Relaxed structures: Fm-3m CoSi2(111) on Im-3m Fe(110)

6 cells of CoSi2(111) on 12 of Fe(110), with [10-1] along [1-1-1]; the film is strained by −0.9% and −4.7% in the plane and +2.6% along its normal. The learned potential PET-MAD placed the film on the substrate, for up to three pairs of terminations. DFT then relaxed up to 6 Å on each side of the interface, with the rest of the substrate held and the rest of the film rigid, and the same atoms of each slab alone.

The interface (24 Co, 72 Fe and 48 Si atoms), relaxed in r2SCAN+rVV10:
144
Lattice="-7.4174 0 0 -1.6483 -9.3243 0 0 0 36" pbc="T T F"
Fe -8.242 -8.159 6.568
Fe -5.769 -8.159 6.568
Fe -3.297 -8.159 6.568
Fe -6.593 -5.828 6.568
Fe -4.121 -5.828 6.568
Fe -1.648 -5.828 6.568
Fe -7.417 -3.497 6.568
Fe -4.945 -3.497 6.568
Fe -2.473 -3.497 6.568
Fe -5.769 -1.165 6.568
Fe -3.297 -1.165 6.568
Fe -0.824 -1.165 6.568
Fe -7.417 -6.993 8.587
Fe -4.945 -6.993 8.587
Fe -2.473 -6.993 8.587
Fe -5.769 -4.662 8.587
Fe -3.297 -4.662 8.587
Fe -0.824 -4.662 8.587
Fe -6.593 -2.331 8.587
Fe -4.121 -2.331 8.587
Fe -1.648 -2.331 8.587
Fe -4.945 0 8.587
Fe -2.473 0 8.587
Fe 0 0 8.587
Fe -8.242 -8.159 10.605
Fe -5.769 -8.159 10.605
Fe -3.297 -8.159 10.605
Fe -6.593 -5.828 10.605
Fe -4.121 -5.828 10.605
Fe -1.648 -5.828 10.605
Fe -7.417 -3.497 10.605
Fe -4.945 -3.497 10.605
Fe -2.473 -3.497 10.605
Fe -5.769 -1.165 10.605
Fe -3.297 -1.165 10.605
Fe -0.824 -1.165 10.605
Fe -6.594 -9.32 12.632
Fe -4.117 -9.322 12.647
Fe -7.432 -7.008 12.623
Fe -4.956 -6.999 12.63
Fe -2.487 -7.004 12.633
Fe -5.77 -4.666 12.597
Fe -3.299 -4.66 12.621
Fe -0.835 -4.663 12.603
Fe -6.589 -2.317 12.608
Fe -4.106 -2.323 12.616
Fe -1.641 -2.321 12.639
Fe -0.004 0 12.652
Fe -6.619 -5.862 14.593
Fe -1.674 -5.83 14.616
Fe -7.422 -3.486 14.565
Fe -4.932 -3.489 14.585
Fe -5.762 -1.151 14.636
Fe -8.262 -8.177 14.708
Fe -5.778 -8.163 14.673
Fe -3.312 -8.155 14.684
Fe -4.141 -5.83 14.652
Fe -2.472 -3.479 14.671
Fe -3.287 -1.166 14.659
Fe -0.815 -1.148 14.734
Fe -5.845 -4.657 16.484
Fe -8.218 -4.59 16.497
Fe -2.447 -6.91 16.644
Fe -6.566 -2.368 16.576
Fe -4.175 -2.41 16.62
Fe -7.45 -6.918 16.714
Fe -3.377 -4.665 16.705
Fe -4.923 -0.052 16.69
Fe -2.461 -0.073 16.665
Fe -5.012 -6.984 16.766
Fe -1.621 -2.362 16.878
Fe -9.043 -9.268 16.977
Si -3.592 -7.902 18.431
Si -1.659 -5.205 18.483
Si -5.139 -4.991 18.566
Si -3.3 -1.648 18.58
Si -6.984 -8.121 18.667
Si -7.212 -1.831 18.671
Co -7.197 -4.005 19.003
Co -1.602 -7.283 19.222
Co -3.319 -3.838 19.178
Co -5.282 -0.928 19.218
Co -1.498 -0.59 19.256
Co -5.294 -6.973 19.467
Si -7.206 -6.031 20.112
Si -3.364 -6.009 20.149
Si -5.286 -2.995 20.093
Si -1.54 -2.843 20.11
Si -5.131 -9.105 20.186
Si -8.69 -9.211 20.261
Si -7.148 -3.94 21.511
Si -1.518 -7.079 21.611
Si -3.387 -3.919 21.551
Si -5.273 -0.884 21.623
Si -1.594 -0.79 21.621
Si -5.218 -7.027 21.695
Co -7.105 -6.001 22.408
Co -3.336 -6.011 22.424
Co -5.279 -2.977 22.375
Co -1.549 -2.908 22.385
Co -8.784 -9.164 22.47
Co -5.112 -9.147 22.45
Si -6.973 -8.11 23.302
Si -3.253 -8.126 23.295
Si -5.215 -5.033 23.309
Si -1.504 -4.992 23.312
Si -7.112 -1.942 23.303
Si -3.423 -1.94 23.289
Si -8.844 -9.137 24.753
Si -5.136 -9.137 24.753
Si -7.059 -6.029 24.753
Si -3.35 -6.029 24.753
Si -5.273 -2.921 24.753
Si -1.564 -2.921 24.753
Co -6.992 -8.129 25.59
Co -3.283 -8.129 25.59
Co -5.206 -5.021 25.59
Co -1.497 -5.021 25.59
Co -7.129 -1.913 25.59
Co -3.42 -1.913 25.59
Si -5.138 -7.119 26.423
Si -1.429 -7.119 26.423
Si -7.061 -4.011 26.423
Si -3.352 -4.011 26.423
Si -5.275 -0.903 26.423
Si -1.566 -0.903 26.423
Si -6.992 -8.129 27.888
Si -3.283 -8.129 27.888
Si -5.206 -5.021 27.888
Si -1.498 -5.021 27.888
Si -7.129 -1.913 27.888
Si -3.421 -1.913 27.888
Co -5.145 -7.115 28.737
Co -1.437 -7.115 28.737
Co -7.068 -4.007 28.737
Co -3.36 -4.007 28.737
Co -5.283 -0.899 28.737
Co -1.574 -0.899 28.737
Si -8.79 -9.209 29.409
Si -5.081 -9.209 29.409
Si -7.004 -6.101 29.409
Si -3.295 -6.101 29.409
Si -5.218 -2.993 29.409
Si -1.509 -2.993 29.409

The strained slab of Fm-3m CoSi2(111) alone (24 Co and 48 Si atoms), relaxed in r2SCAN+rVV10:
72
Lattice="-7.4174 0 0 -1.6483 -9.3243 0 0 0 24" pbc="T T F"
Si -7.012 -8.098 6.502
Si -3.303 -8.098 6.502
Si -5.226 -4.99 6.503
Si -1.518 -4.99 6.503
Si -7.149 -1.882 6.502
Si -3.441 -1.882 6.502
Co -5.16 -7.077 7.248
Co -1.451 -7.077 7.248
Co -7.082 -3.969 7.248
Co -3.374 -3.969 7.248
Co -5.297 -0.861 7.247
Co -1.588 -0.861 7.247
Si -8.804 -9.171 8.114
Si -5.095 -9.171 8.114
Si -7.018 -6.063 8.114
Si -3.309 -6.063 8.114
Si -5.232 -2.955 8.114
Si -1.523 -2.955 8.114
Si -5.177 -7.065 9.556
Si -1.468 -7.065 9.556
Si -7.1 -3.957 9.556
Si -3.391 -3.957 9.556
Si -5.314 -0.849 9.556
Si -1.606 -0.849 9.556
Co -8.816 -9.166 10.418
Co -5.107 -9.166 10.418
Co -7.03 -6.058 10.418
Co -3.321 -6.058 10.418
Co -5.244 -2.95 10.418
Co -1.535 -2.95 10.418
Si -6.962 -8.16 11.274
Si -3.253 -8.16 11.274
Si -5.176 -5.051 11.274
Si -1.467 -5.051 11.274
Si -7.099 -1.943 11.274
Si -3.39 -1.943 11.274
Si -8.829 -9.162 12.73
Si -5.121 -9.162 12.73
Si -7.044 -6.054 12.73
Si -3.335 -6.054 12.73
Si -5.258 -2.946 12.73
Si -1.549 -2.946 12.73
Co -6.977 -8.154 13.566
Co -3.268 -8.154 13.566
Co -5.191 -5.046 13.566
Co -1.482 -5.046 13.566
Co -7.114 -1.938 13.566
Co -3.405 -1.938 13.566
Si -5.123 -7.144 14.399
Si -1.414 -7.144 14.399
Si -7.046 -4.036 14.399
Si -3.337 -4.036 14.399
Si -5.26 -0.928 14.399
Si -1.551 -0.928 14.399
Si -6.977 -8.154 15.864
Si -3.268 -8.154 15.864
Si -5.191 -5.046 15.864
Si -1.483 -5.046 15.864
Si -7.114 -1.938 15.864
Si -3.406 -1.938 15.864
Co -5.13 -7.14 16.714
Co -1.422 -7.14 16.714
Co -7.053 -4.032 16.714
Co -3.345 -4.032 16.714
Co -5.268 -0.924 16.714
Co -1.559 -0.924 16.714
Si -8.774 -9.234 17.386
Si -5.066 -9.234 17.386
Si -6.989 -6.126 17.386
Si -3.28 -6.126 17.386
Si -5.203 -3.018 17.386
Si -1.494 -3.018 17.386
